Relaxed crystal structures

WMoS4 (Pmmn), relaxed in r2SCAN+rVV10:
{"group": "Pmmn", "origin": 2, "cell": {"a": 3.175, "b": 12.567, "c": 5.501}, "sites": [["W", "2a", 0.25, 0.25, 0.2512], ["Mo", "2b", 0.75, 0.25, 0.7489], ["S", "4e", 0.25, 0.126, 0.5827], ["S", "4e", 0.75, 0.1262, 0.0839]]}

TaW2ReS8 (Pmmn), relaxed in r2SCAN+rVV10:
{"group": "Pmmn", "origin": 2, "cell": {"a": 6.37, "b": 12.486, "c": 5.514}, "sites": [["Ta", "2a", 0.25, 0.25, 0.3292], ["Re", "2b", 0.75, 0.25, 0.3315], ["W", "4f", -0.0017, 0.25, 0.8326], ["S", "4e", 0.25, 0.1244, 0.6706], ["S", "4e", 0.75, 0.1263, 0.6616], ["S", "8g", 0.994, 0.1245, 0.1639]]}
